Relaxed structures from a DFT study of interstitial O in amorphous InGaZnO4 of low density (5.53 g/cm³)

They can include metastable forms and reference structures, such as a clean host or a free molecule. Learned potentials proposed many of the starting structures, and made any amorphous part.

A periodic cell (Ga24In24O97Zn24), relaxed in r2SCAN:
169
Lattice="13.1285 0 0 0 13.1285 0 0 0 13.1285" pbc="T T T"
O 1.718 11.779 0.034
Ga 11.521 0.562 0.057
O 2.825 2.252 0.095
Zn 6.156 3.571 0.108
O 7.727 0.19 0.199
Zn 1.497 0.691 0.332
O 1.299 7.573 0.293
Zn 0.171 10.566 0.31
In 5.642 9.912 0.537
O 11.241 11.049 0.482
Ga 6.016 0.413 0.749
O 0.467 4.069 0.702
O 2.926 5.34 0.759
In 10.05 6.407 0.778
O 6.131 7.981 0.776
Zn 9.613 9.692 0.808
O 3.536 9.586 0.944
O 10.567 12.318 0.882
O 10.802 8.328 1.006
O 5.192 11.902 0.999
O 12.938 1.151 1.07
O 5.859 5.209 1.114
O 7.921 10.515 1.203
Zn 9.308 2.92 1.264
Zn 0.42 6.015 1.262
O 10.64 4.438 1.35
Ga 2.125 8.575 1.619
In 3.221 11.57 1.591
Zn 3.873 1.917 1.88
O 0.602 9.736 2.045
O 2.622 0.394 2.07
Zn 13.109 2.675 2.077
Ga 4.234 5.159 2.053
Zn 12.119 8.542 2.326
O 5.707 1.224 2.368
O 8.782 6.488 2.394
In 6.735 6.94 2.497
O 12.758 6.728 2.808
O 3.875 3.553 2.875
O 9.636 2.613 3.093
O 2.313 7.766 3.206
O 4.761 6.45 3.262
In 7.779 10.789 3.285
Zn 10.848 4.168 3.41
O 12.723 3.659 3.547
O 7.277 8.804 3.531
O 3.029 10.948 3.576
Zn 1.797 0.174 3.801
O 5.893 11.572 3.799
Ga 6 0.319 3.932
Zn 1.205 10.265 3.985
O 11.114 8.211 4.179
In 9.379 6.923 4.328
Ga 3.672 7.505 4.333
O 7.775 0.352 4.403
O 1.807 1.951 4.432
Ga 8.855 1.871 4.53
Ga 12.808 7.312 4.534
O 7.243 6.358 4.564
O 9.353 10.982 4.569
Ga 4.465 10.718 4.675
O 0.825 12.033 4.762
O 4.621 0.988 4.936
In 3.679 2.994 4.888
Ga 0.607 3.219 4.992
O 10.418 5.243 4.954
O 4.719 8.909 4.989
O 0.605 8.808 5.057
Ga 6.997 4.787 5.375
Zn 10.319 9.539 5.361
O 7.925 3.156 5.483
In 6.76 8.52 5.53
O 2.046 4.22 5.616
O 5.257 4.29 5.667
Zn 9.074 12.462 5.725
O 9.963 1.041 5.774
O 13.098 6.185 5.971
O 3.178 6.83 6.033
O 8.847 8.169 6.018
O 4.394 11.541 6.313
O 12.517 3.181 6.356
Ga 1.713 5.776 6.468
Ga 4.207 0.347 6.64
O 7.017 10.44 6.606
Ga 1.085 12.297 6.571
In 11.432 4.993 6.785
Zn 0.31 9.376 6.808
O 11.45 9.86 6.876
O 2.404 0.337 7.073
In 11.468 1.562 7.08
O 3.957 2.415 7.082
O 7.696 5.153 7.085
O 12.578 12.912 7.178
Ga 8.268 3.406 7.369
Ga 5.209 3.734 7.434
O 6.315 7.718 7.437
O 1.499 10.727 7.409
O 10.053 3.351 7.688
Ga 5.721 11.344 7.685
O 9.34 11.906 7.714
In 8.343 6.978 7.801
In 4.415 7.058 7.757
Zn 11.34 11.631 7.815
Zn 2.32 2.077 7.915
O 10.576 6.688 7.859
Ga 8.328 10.311 7.909
O 5.489 0.07 7.969
O 6.678 2.854 8.109
O 1.638 5.699 8.335
O 4.604 5.108 8.489
O 0.175 8.529 8.645
In 11.154 8.643 8.573
Zn 2.914 10.239 8.605
O 3.049 8.221 8.772
O 9.015 8.865 8.812
O 0.92 2.481 8.947
O 11.969 4.784 8.968
O 4.736 10.606 9.115
O 11.357 1.205 9.165
Ga 1.49 7.352 9.177
O 7.197 11.051 9.185
Zn 5.911 1.538 9.29
Zn 8.443 12.625 9.409
O 11.606 10.623 9.492
Ga 10.694 5.967 9.717
O 8.772 6.129 9.723
In 10.724 3.067 9.778
In 0.734 4.364 9.822
Zn 0.298 10.067 10.001
Zn 6.012 9.499 10.078
O 4.368 2.478 10.205
O 8.702 2.783 10.232
In 0.007 1.129 10.318
O 1.972 10.831 10.257
O 7 0.421 10.424
In 4.322 4.608 10.493
Zn 5.587 12.109 10.512
O 11.078 7.609 10.554
O 0.875 6.805 10.833
O 6.724 7.942 10.755
In 8.79 8.004 10.969
O 12.613 3.051 11.111
O 9.398 12.556 11.132
O 2.298 4.374 11.241
O 10.438 4.714 11.179
O 1.802 0.75 11.322
In 8.298 4.627 11.274
O 4.154 6.547 11.346
In 11.016 11.136 11.399
Ga 2.39 12.1 11.421
O 6.201 4.686 11.479
O 4.101 12.809 11.497
Ga 3.819 1.535 11.696
O 12.288 12.85 11.707
In 8.488 1.43 11.802
O 6.218 10.653 11.777
Ga 12.618 7.64 11.863
O 12.735 9.518 11.858
O 9.328 9.831 11.894
Zn 2.512 6.71 12.209
In 6.029 6.663 12.324
In 8.036 11.492 12.38
O 8.468 6.485 12.479
In 11.729 4.004 12.726
O 5.331 1.831 12.882
O 10.44 2.003 12.861
O 12.05 6.227 12.919
O 8.043 3.218 12.996
Ga 2.123 3.929 13.029

A periodic cell (Ga24In24O97Zn24), relaxed in HSE06:
169
Lattice="13.1285 0 0 0 13.1285 0 0 0 13.1285" pbc="T T T"
O 1.724 11.791 0.028
Ga 11.525 0.57 0.058
O 2.791 2.259 0.061
Zn 6.178 3.579 0.122
O 7.727 0.184 0.178
Zn 1.498 0.686 0.331
O 1.359 7.551 0.323
Zn 0.168 10.579 0.291
In 5.631 9.908 0.518
O 11.232 11.075 0.453
O 0.457 4.1 0.666
O 2.957 5.302 0.743
Ga 6.041 0.403 0.782
In 10.024 6.416 0.795
O 6.12 7.982 0.776
Zn 9.644 9.708 0.779
O 3.54 9.626 0.897
O 10.628 12.316 0.917
O 12.941 1.176 1.047
O 5.216 11.894 1.007
O 10.774 8.314 1.075
O 5.87 5.206 1.151
Zn 0.393 6.039 1.236
O 7.935 10.511 1.196
Zn 9.328 2.924 1.256
O 10.65 4.456 1.333
Ga 2.139 8.617 1.593
In 3.241 11.594 1.574
Zn 3.907 1.912 1.849
Zn 13.121 2.709 2.038
O 0.602 9.75 2.006
O 2.634 0.405 2.057
Ga 4.235 5.128 2.055
Zn 12.149 8.542 2.332
O 5.738 1.203 2.398
O 8.747 6.469 2.397
In 6.704 6.931 2.499
O 12.868 6.772 2.834
O 3.883 3.528 2.884
O 9.627 2.621 3.094
O 4.69 6.475 3.229
O 2.372 8.121 3.297
In 7.785 10.739 3.268
Zn 10.857 4.141 3.422
O 12.729 3.628 3.547
O 7.248 8.781 3.539
O 3.084 11.038 3.57
Zn 1.836 0.131 3.813
O 5.949 11.571 3.823
Ga 6.026 0.315 3.963
Zn 1.311 10.166 3.978
O 11.073 8.157 4.175
In 9.342 6.885 4.326
O 7.787 0.379 4.447
Ga 3.683 7.541 4.35
O 1.814 1.909 4.481
Ga 8.868 1.881 4.541
O 7.204 6.331 4.546
Ga 12.755 7.304 4.568
O 9.334 10.961 4.561
Ga 4.5 10.731 4.67
O 0.872 11.965 4.764
In 3.673 2.966 4.891
O 4.646 0.987 4.962
Ga 0.611 3.192 4.99
O 10.425 5.24 4.95
O 4.738 8.927 5.02
O 0.519 8.81 5.082
Zn 10.309 9.51 5.342
Ga 6.974 4.776 5.378
O 7.931 3.166 5.484
In 6.76 8.519 5.545
O 2.043 4.212 5.594
O 5.244 4.263 5.672
Zn 9.081 12.464 5.704
O 9.992 1.042 5.761
O 13.085 6.156 5.974
O 3.168 6.822 6.025
O 8.825 8.129 6.005
O 4.418 11.544 6.31
O 12.514 3.169 6.35
Ga 1.704 5.759 6.454
O 7.014 10.415 6.636
Ga 1.084 12.271 6.56
Ga 4.213 0.336 6.652
In 11.424 4.979 6.782
Zn 0.283 9.398 6.823
O 11.406 9.85 6.883
O 2.411 0.3 7.074
In 11.482 1.55 7.068
O 3.944 2.405 7.096
O 7.691 5.159 7.074
O 12.57 12.899 7.15
Ga 8.262 3.419 7.361
Ga 5.189 3.724 7.439
O 6.298 7.685 7.429
O 1.476 10.726 7.451
O 10.042 3.357 7.687
In 4.402 7.042 7.745
Ga 5.717 11.335 7.692
O 9.328 11.913 7.714
In 8.33 6.973 7.799
Zn 11.331 11.624 7.809
Zn 2.295 2.027 7.899
O 10.564 6.679 7.855
Ga 8.329 10.321 7.925
O 5.479 0.059 7.994
O 6.674 2.867 8.104
O 1.617 5.696 8.321
O 4.592 5.102 8.494
O 0.151 8.519 8.649
In 11.137 8.636 8.565
Zn 2.908 10.219 8.632
O 3.04 8.195 8.758
O 9.005 8.858 8.803
O 0.928 2.478 8.959
O 11.964 4.785 8.961
O 11.377 1.23 9.147
O 4.739 10.598 9.116
Ga 1.473 7.346 9.16
O 7.199 11.054 9.198
Zn 5.919 1.551 9.291
Zn 8.429 12.633 9.413
O 11.595 10.619 9.491
Ga 10.676 5.963 9.694
O 8.758 6.13 9.719
In 10.722 3.073 9.76
In 0.732 4.353 9.796
Zn 0.291 10.062 9.997
Zn 6.023 9.511 10.092
O 8.718 2.782 10.248
In 13.126 1.151 10.331
O 4.403 2.5 10.258
O 1.974 10.805 10.286
O 6.999 0.436 10.433
In 4.335 4.62 10.5
O 11.06 7.603 10.53
Zn 5.58 12.121 10.509
O 0.877 6.839 10.832
O 6.735 7.957 10.782
In 8.791 7.998 10.965
O 12.603 3.072 11.102
O 9.384 12.549 11.14
O 2.291 4.41 11.216
O 10.432 4.717 11.157
O 1.784 0.735 11.295
In 8.301 4.624 11.275
O 4.177 6.543 11.351
In 11.005 11.151 11.38
Ga 2.386 12.105 11.414
O 6.212 4.702 11.498
O 4.093 12.824 11.496
Ga 3.83 1.54 11.719
O 12.258 12.867 11.692
In 8.503 1.427 11.806
Ga 12.585 7.643 11.813
O 6.216 10.667 11.783
O 12.714 9.511 11.852
O 9.33 9.83 11.879
Zn 2.519 6.706 12.188
In 6.038 6.672 12.326
In 8.031 11.483 12.38
O 8.486 6.484 12.469
In 11.72 4.039 12.702
O 10.438 2.002 12.862
O 12.032 6.261 12.908
O 5.289 1.835 12.978
O 8.05 3.211 12.988
Ga 2.113 3.938 12.998

A periodic cell (Ga24In24O97Zn24, charge -1, net moment 1 μB), relaxed in r2SCAN:
169
Lattice="13.1285 0 0 0 13.1285 0 0 0 13.1285" pbc="T T T"
O 2.811 2.333 0.078
Zn 6.172 3.554 0.095
O 7.687 0.108 0.153
Zn 1.549 0.71 0.275
O 1.232 7.594 0.262
Zn 0.063 10.685 0.333
O 11.313 11.622 0.339
In 10.08 6.425 0.64
O 10.999 8.395 0.635
In 5.669 9.927 0.623
Ga 5.984 0.334 0.749
O 0.469 4.115 0.731
O 2.99 5.407 0.75
O 6.208 7.971 0.727
Zn 9.921 10.014 0.771
O 12.962 1.086 1.041
O 3.609 9.476 1.007
O 5.056 11.895 0.976
O 5.915 5.217 1.085
O 7.807 10.494 1.095
Zn 9.335 2.826 1.247
O 10.59 4.43 1.301
Zn 0.295 6.094 1.262
In 3.055 11.461 1.525
Ga 2.085 8.58 1.605
Zn 3.941 1.903 1.809
O 1.004 10.1 1.93
O 2.664 0.388 1.963
Zn 0.092 2.609 2.047
Ga 4.297 5.199 2.044
O 5.765 1.165 2.375
In 6.841 6.92 2.403
O 9.104 7.031 2.353
Zn 11.092 8.307 2.56
O 12.521 6.889 2.714
O 10.094 9.961 2.694
O 3.96 3.559 2.826
O 9.662 2.552 3.079
O 4.803 6.504 3.249
O 2.216 7.637 3.157
In 7.976 10.509 3.17
Zn 10.902 4.077 3.355
O 12.795 3.67 3.477
O 7.073 8.681 3.581
O 3.018 11.156 3.628
Zn 1.926 0.141 3.733
O 6.004 11.443 3.819
Ga 6.04 0.19 3.899
Zn 1.128 10.401 3.908
O 7.512 5.682 3.96
O 1.849 1.995 4.233
Ga 3.637 7.522 4.267
O 7.803 0.309 4.397
In 9.328 6.66 4.427
Ga 12.9 7.359 4.44
Ga 8.87 1.816 4.513
O 11.059 7.949 4.513
Ga 4.459 10.777 4.656
O 0.717 12.16 4.663
In 3.742 2.934 4.811
O 4.664 0.942 4.902
Ga 0.624 3.169 4.942
O 9.019 10.804 4.928
O 10.418 5.008 4.964
O 0.578 8.903 4.966
O 4.578 8.952 5.041
Ga 6.98 4.593 5.229
Zn 10.21 9.422 5.389
O 7.854 2.968 5.533
O 5.229 4.297 5.629
In 6.662 8.71 5.593
O 9.991 0.968 5.729
O 0.039 6.109 5.805
Zn 8.959 12.467 5.777
O 2.055 3.994 5.863
O 3.151 6.746 5.945
O 8.658 7.99 5.95
O 12.529 3.139 6.302
O 4.381 11.595 6.316
Ga 1.718 5.698 6.448
Ga 1.054 12.351 6.464
Ga 4.184 0.403 6.638
Zn 0.25 9.449 6.731
In 11.473 4.992 6.762
O 11.39 9.869 6.848
O 6.951 10.455 6.773
O 2.33 0.475 6.881
O 7.743 5.169 6.866
In 11.445 1.552 7.035
O 4.013 2.396 7.051
O 1.538 10.759 7.213
O 12.566 12.908 7.166
Ga 8.265 3.437 7.339
Ga 5.194 3.766 7.411
O 6.242 7.667 7.377
Zn 2.17 2.315 7.543
O 10.046 3.363 7.666
In 4.332 7.069 7.686
Ga 5.639 11.396 7.726
O 10.571 6.697 7.819
In 8.268 6.956 7.792
Zn 11.304 11.64 7.773
O 9.296 11.966 7.776
O 5.44 0.112 8.011
Ga 8.288 10.384 8.046
O 6.68 2.986 8.172
O 1.595 5.758 8.31
O 4.542 5.13 8.451
Zn 2.88 10.277 8.488
O 0.156 8.601 8.576
In 11.136 8.649 8.555
O 3.004 8.263 8.701
O 8.984 8.862 8.784
O 1.007 2.612 8.9
O 11.969 4.811 8.941
O 11.406 1.262 9.104
Ga 1.442 7.416 9.141
O 4.697 10.572 9.099
Zn 5.889 1.613 9.297
O 7.187 11.115 9.335
O 11.571 10.628 9.44
Zn 8.425 12.747 9.406
In 10.735 3.082 9.746
Ga 10.68 5.981 9.693
O 8.756 6.09 9.672
In 0.733 4.446 9.838
Zn 0.283 10.114 9.979
Zn 5.932 9.483 10.108
O 1.913 11.006 10.059
In 0.107 1.218 10.198
O 4.403 2.565 10.245
O 8.741 2.746 10.244
O 6.994 0.505 10.42
In 4.311 4.664 10.479
O 11.038 7.627 10.542
Zn 5.632 12.137 10.52
O 6.767 7.945 10.7
O 0.84 6.903 10.807
In 8.824 8.038 10.972
O 12.63 3.085 11.088
O 9.38 12.575 11.125
In 8.293 4.596 11.239
O 10.436 4.708 11.168
O 1.877 0.86 11.268
O 2.279 4.508 11.27
O 4.155 6.612 11.311
In 11.053 11.233 11.329
Ga 2.405 12.176 11.304
O 4.123 12.864 11.402
O 6.202 4.7 11.467
O 12.362 12.951 11.486
Ga 3.803 1.579 11.68
In 8.513 1.392 11.828
O 12.754 9.608 11.817
O 6.119 10.616 11.78
O 9.404 9.882 11.891
Ga 12.62 7.737 11.959
Zn 2.487 6.732 12.175
In 6.037 6.685 12.281
In 7.974 11.415 12.277
O 8.466 6.467 12.429
In 11.744 3.965 12.725
O 12.052 6.184 12.843
O 5.29 1.821 12.948
O 10.446 1.782 12.954
O 8.068 3.191 12.984
O 1.714 11.824 12.998
Ga 11.625 0.361 13.125
Ga 2.135 4.012 13.058

A periodic cell (Ga24In24O97Zn24, charge -1, net moment 1 μB), relaxed in HSE06:
169
Lattice="13.1285 0 0 0 13.1285 0 0 0 13.1285" pbc="T T T"
Ga 11.582 0.314 -0.001
O 2.768 2.296 0.048
O 7.659 0.107 0.104
Zn 6.203 3.546 0.113
Zn 1.519 0.694 0.293
O 1.305 7.585 0.267
Zn 0.065 10.665 0.316
O 11.293 11.577 0.318
In 5.671 9.921 0.577
Ga 5.979 0.335 0.73
O 0.477 4.152 0.696
O 3.022 5.348 0.711
In 10.02 6.428 0.715
O 6.176 7.963 0.74
O 10.805 8.388 0.736
Zn 9.842 10.045 0.743
O 3.613 9.515 0.946
O 5.067 11.889 0.945
O 12.916 1.074 1.017
O 7.814 10.527 1.077
Zn 9.392 2.804 1.202
O 10.637 4.419 1.246
O 5.929 5.178 1.15
Zn 0.34 6.144 1.257
In 3.083 11.479 1.513
Ga 2.124 8.604 1.588
Zn 3.935 1.888 1.799
O 0.969 10.064 1.921
O 2.644 0.383 1.986
Zn 13.093 2.651 1.952
Ga 4.281 5.141 2.042
O 5.766 1.163 2.354
O 8.897 6.644 2.402
In 6.768 6.918 2.454
Zn 11.319 8.423 2.558
O 12.59 6.888 2.744
O 10.108 9.997 2.682
O 3.912 3.52 2.837
O 9.622 2.614 3.07
O 4.753 6.467 3.227
O 2.256 7.721 3.161
In 7.945 10.584 3.166
Zn 10.876 4.107 3.372
O 12.747 3.592 3.473
O 7.133 8.744 3.533
O 3.071 11.085 3.578
Zn 1.904 0.145 3.746
O 6.034 11.506 3.779
Ga 6.045 0.246 3.903
Zn 1.194 10.35 3.9
Ga 3.648 7.52 4.272
O 1.846 1.915 4.441
O 7.253 6.202 4.433
In 9.317 6.751 4.439
O 7.775 0.416 4.465
Ga 8.863 1.9 4.528
Ga 12.861 7.357 4.483
O 11.044 7.998 4.471
Ga 4.527 10.747 4.6
O 0.796 12.096 4.704
In 3.701 2.953 4.84
O 9.146 10.925 4.795
O 4.663 0.965 4.906
Ga 0.631 3.19 4.932
O 10.395 5.089 4.961
O 0.562 8.894 4.974
O 4.658 8.929 4.97
Ga 6.95 4.731 5.357
Zn 10.213 9.481 5.391
O 7.909 3.141 5.5
In 6.697 8.571 5.537
O 2.06 4.193 5.574
O 9.991 1.058 5.744
O 5.22 4.269 5.663
Zn 8.987 12.527 5.753
O 13.127 6.17 5.877
O 3.159 6.822 5.978
O 8.725 8.083 6.015
O 12.539 3.188 6.301
O 4.432 11.559 6.253
Ga 1.716 5.75 6.413
Ga 1.073 12.311 6.503
Ga 4.218 0.342 6.604
Zn 0.257 9.423 6.742
O 6.974 10.393 6.691
In 11.458 5.005 6.758
O 11.403 9.868 6.856
O 2.409 0.321 7.037
In 11.49 1.58 7.022
O 7.679 5.173 7.04
O 3.966 2.392 7.059
O 12.57 12.918 7.136
O 1.504 10.731 7.299
Ga 8.263 3.443 7.359
Ga 5.179 3.73 7.432
O 6.247 7.669 7.389
O 10.045 3.393 7.671
In 4.356 7.041 7.708
Ga 5.677 11.338 7.668
O 9.302 11.94 7.731
Zn 2.293 2.06 7.834
O 10.565 6.696 7.825
In 8.275 6.986 7.82
Zn 11.315 11.643 7.768
O 5.464 0.062 7.973
Ga 8.301 10.345 7.964
O 6.672 2.897 8.113
O 1.607 5.731 8.281
O 4.563 5.107 8.474
In 11.136 8.651 8.541
Zn 2.885 10.237 8.535
O 0.151 8.559 8.59
O 3.022 8.216 8.728
O 9.003 8.869 8.795
O 0.963 2.567 8.917
O 11.977 4.816 8.938
O 11.411 1.291 9.086
Ga 1.45 7.38 9.124
O 4.716 10.563 9.062
O 7.184 11.073 9.246
Zn 5.889 1.565 9.275
O 11.587 10.624 9.437
Zn 8.408 12.69 9.373
In 10.727 3.096 9.729
Ga 10.677 5.985 9.668
O 8.764 6.121 9.699
In 0.745 4.421 9.792
Zn 0.285 10.096 9.974
Zn 5.967 9.477 10.077
O 1.944 10.913 10.139
O 4.396 2.543 10.232
O 8.744 2.764 10.245
In 0.05 1.22 10.255
O 6.987 0.462 10.398
In 4.335 4.647 10.493
O 11.059 7.621 10.518
Zn 5.584 12.11 10.457
O 6.776 7.946 10.726
O 0.854 6.867 10.794
In 8.827 8.025 10.978
O 12.614 3.11 11.092
O 10.44 4.724 11.138
O 9.364 12.547 11.086
O 1.852 0.827 11.226
O 2.287 4.468 11.227
In 8.303 4.6 11.255
O 4.185 6.581 11.32
In 11.027 11.208 11.311
Ga 2.393 12.162 11.314
O 4.106 12.858 11.389
O 6.214 4.704 11.489
O 12.326 12.922 11.488
Ga 3.793 1.563 11.674
O 6.121 10.62 11.745
In 8.509 1.379 11.796
Ga 12.605 7.71 11.844
O 12.729 9.57 11.82
O 9.375 9.881 11.848
Zn 2.525 6.733 12.177
In 7.955 11.426 12.239
In 6.055 6.685 12.29
O 8.478 6.465 12.431
In 11.791 4.129 12.664
O 12.032 6.276 12.874
O 10.362 1.664 12.96
O 5.253 1.829 12.964
O 8.081 3.181 12.959
Ga 2.133 3.988 13.017
O 1.712 11.834 13.017

A periodic cell (Ga24In24O97Zn24, charge -2), relaxed in r2SCAN:
169
Lattice="13.1285 0 0 0 13.1285 0 0 0 13.1285" pbc="T T T"
Ga 11.698 0.405 0.014
O 2.881 2.336 0.085
Zn 6.172 3.55 0.082
O 7.706 0.121 0.173
Zn 1.574 0.732 0.253
O 1.206 7.585 0.273
Zn 0.152 10.714 0.273
O 11.422 11.659 0.304
O 11.194 8.234 0.407
In 10.153 6.348 0.584
In 5.624 9.941 0.648
Ga 5.987 0.321 0.741
O 6.171 7.961 0.732
Zn 10.271 9.955 0.657
O 0.549 4.026 0.828
O 3.008 5.431 0.763
O 4.968 11.938 0.882
O 3.587 9.481 1.013
O 13.013 1.145 1.056
O 5.929 5.201 1.086
O 7.591 10.556 1.166
Zn 9.308 2.801 1.26
O 10.571 4.379 1.323
Zn 0.308 6.013 1.299
Ga 2.068 8.572 1.608
In 3.03 11.466 1.551
Zn 3.954 1.887 1.817
O 1.018 10.123 1.914
O 2.648 0.399 1.98
Ga 4.316 5.211 2.047
Zn 0.392 2.552 2.231
O 9.195 7.014 2.311
O 5.754 1.146 2.369
In 6.884 6.905 2.371
Zn 11.062 8.253 2.523
O 10.14 9.944 2.519
O 12.55 6.897 2.708
O 3.961 3.562 2.816
O 9.594 2.518 3.094
In 8.168 10.388 3.113
O 2.243 7.638 3.155
O 4.837 6.495 3.265
Zn 10.844 4.038 3.362
O 12.721 3.699 3.492
O 7.155 8.617 3.59
Zn 1.908 0.163 3.747
O 2.978 11.151 3.651
O 5.943 11.413 3.827
Ga 5.985 0.138 3.889
O 7.563 5.613 3.886
Zn 1.094 10.404 3.906
O 1.707 2.094 4.018
Ga 3.66 7.518 4.265
In 9.33 6.654 4.415
Ga 12.866 7.356 4.444
O 7.721 0.307 4.454
Ga 8.807 1.793 4.534
O 11.047 7.92 4.553
O 0.679 12.181 4.64
Ga 4.424 10.777 4.681
In 3.711 2.948 4.786
O 4.565 0.93 4.851
Ga 0.545 3.228 4.952
O 10.386 4.983 4.989
O 0.569 8.896 4.965
O 8.961 10.729 4.987
O 4.589 8.947 5.05
Ga 6.977 4.607 5.205
Zn 10.199 9.386 5.434
O 7.826 2.975 5.547
O 5.222 4.305 5.601
In 6.691 8.766 5.584
O 9.94 0.937 5.736
O 0.035 6.083 5.798
Zn 8.899 12.423 5.762
O 2.032 3.97 5.857
O 3.152 6.727 5.935
O 8.648 7.958 5.966
O 4.32 11.604 6.344
O 12.52 3.135 6.359
Ga 1.007 12.369 6.444
Ga 1.713 5.697 6.455
Ga 4.134 0.414 6.615
Zn 0.235 9.444 6.731
O 2.262 0.55 6.774
In 11.447 5.003 6.783
O 6.906 10.483 6.796
O 7.716 5.185 6.854
O 11.386 9.856 6.872
In 11.382 1.553 7.035
O 3.994 2.417 7.012
O 12.522 12.915 7.144
O 1.514 10.781 7.183
Ga 8.245 3.458 7.343
Ga 5.182 3.785 7.389
O 6.239 7.691 7.367
Zn 2.136 2.38 7.51
O 10.023 3.363 7.679
In 4.329 7.102 7.673
O 10.561 6.702 7.847
In 8.252 6.962 7.81
Ga 5.595 11.418 7.76
Zn 11.282 11.632 7.76
O 9.285 11.966 7.798
O 5.388 0.142 7.99
Ga 8.255 10.399 8.052
O 6.658 3.009 8.172
O 1.576 5.759 8.308
O 4.528 5.151 8.43
Zn 2.858 10.282 8.457
O 0.147 8.605 8.575
In 11.123 8.651 8.593
O 2.968 8.266 8.678
O 8.963 8.885 8.798
O 1.072 2.685 8.946
O 11.951 4.812 8.964
O 11.437 1.29 9.105
O 4.67 10.514 9.082
Ga 1.42 7.413 9.157
Zn 5.87 1.613 9.275
O 7.14 11.159 9.323
O 11.58 10.643 9.435
Zn 8.432 12.746 9.426
Ga 10.668 5.976 9.735
O 8.742 6.074 9.679
In 10.742 3.091 9.774
In 0.712 4.513 9.904
Zn 0.301 10.094 9.985
O 1.888 11.078 9.999
Zn 5.927 9.499 10.123
In 0.153 1.265 10.181
O 4.409 2.593 10.228
O 8.747 2.745 10.248
O 7.014 0.55 10.404
In 4.309 4.685 10.464
O 11.001 7.628 10.565
Zn 5.741 12.154 10.616
O 6.783 7.964 10.713
O 0.815 6.882 10.814
In 8.838 8.048 11.009
O 12.649 3.09 11.107
O 10.436 4.693 11.211
O 9.369 12.567 11.152
O 1.912 0.89 11.277
O 2.294 4.519 11.306
In 8.296 4.594 11.251
O 4.142 6.63 11.302
In 11.095 11.313 11.296
Ga 2.441 12.2 11.264
O 4.152 12.889 11.299
O 6.198 4.715 11.463
O 12.392 13.021 11.472
Ga 3.839 1.591 11.662
In 8.513 1.39 11.829
O 12.807 9.637 11.8
O 6.183 10.613 11.801
O 9.472 9.894 11.932
Zn 2.443 6.721 12.145
Ga 12.557 7.76 12.161
In 6.027 6.697 12.273
O 8.472 6.464 12.446
In 8.043 11.375 12.42
In 11.793 3.847 12.812
O 12.161 5.994 12.831
O 5.343 1.805 12.901
O 10.47 1.785 12.966
O 8.067 3.183 12.983
O 1.767 11.849 12.966
Ga 2.174 4.009 13.09
